Computed properties of LaAgAl4Ge2 (R-3m)

The starting structure is a guess, made by putting other elements into another crystal's structure, and relaxing or resizing it with learned potentials.

How was it computed?
Structure relaxed by PBEsol in our DFT code. Also run on that structure: the hybrid HISS (our DFT code). Relaxed separately: the machine-learned potential PET-OMat-S.

Computing times, on virtual CPUs of a shared AMD EPYC server
Method | k-points | One run
PBEsol (our DFT code) | 9×9×9 | 43 s on 1 CPU
r2SCAN (VASP) | 9×9×9 | not given
mBEEF (VASP) | 9×9×9 | not given
HSE06 (our DFT code) | 9×9×9 | 57 s on 12 CPUs
HISS (our DFT code) | 9×9×9 | 55 s on 12 CPUs
PET-OMat-S | n/a | under 1 s on 1 CPU
One run is the wall time to compute the 8-atom cell from scratch, at fixed geometry with those k-points, plus any analysis of its bands, orbitals and charges, which differs between methods.

HISS tends to make a metal's bands too wide and its moments too large, so a GGA is often nearer to measurement. HISS is a doubly range-separated hybrid on PBE, with exact exchange only at middle range. The density of states is a broadened average over interpolated bands, and can be 20% or more from the value at the Fermi level itself.

Where are the atoms?
data_LaAgAl4Ge2
_symmetry_space_group_name_H-M 'R-3m'
_symmetry_Int_Tables_number 166
_cell_length_a 4.239
_cell_length_b 4.239
_cell_length_c 31.686
_cell_angle_alpha 90
_cell_angle_beta 90
_cell_angle_gamma 120
loop_
_atom_site_label
_atom_site_fract_x
_atom_site_fract_y
_atom_site_fract_z
Al1 0 0 0.192
Al2 0 0 0.4179
Ge1 0 0 0.2749
Ag1 0 0 0.5
La1 0 0 0

What does the calculation predict?
Property | PBEsol | PET-OMat-S | HISS
Formation energy (eV/atom) | −0.330 | −0.297 | n/a
Volume per atom (Å³) | 20.55 | 21.27 | n/a
Bulk modulus (GPa) | 82 | 72 | n/a
Density of states at E_F (states/eV per atom) | 0.24 | n/a | 0.17
Shear modulus (GPa) | 43 | 28 | n/a
Debye temperature from elasticity (K) | 352 | 287 | n/a
Highest phonon at Γ (cm⁻¹) | 283 | 267 | n/a

It has no band gap in PBEsol. It has none in HSE06 or HISS either.

What is known of its stability?
At 0 K, PBEsol finds no imaginary vibration at the zone centre.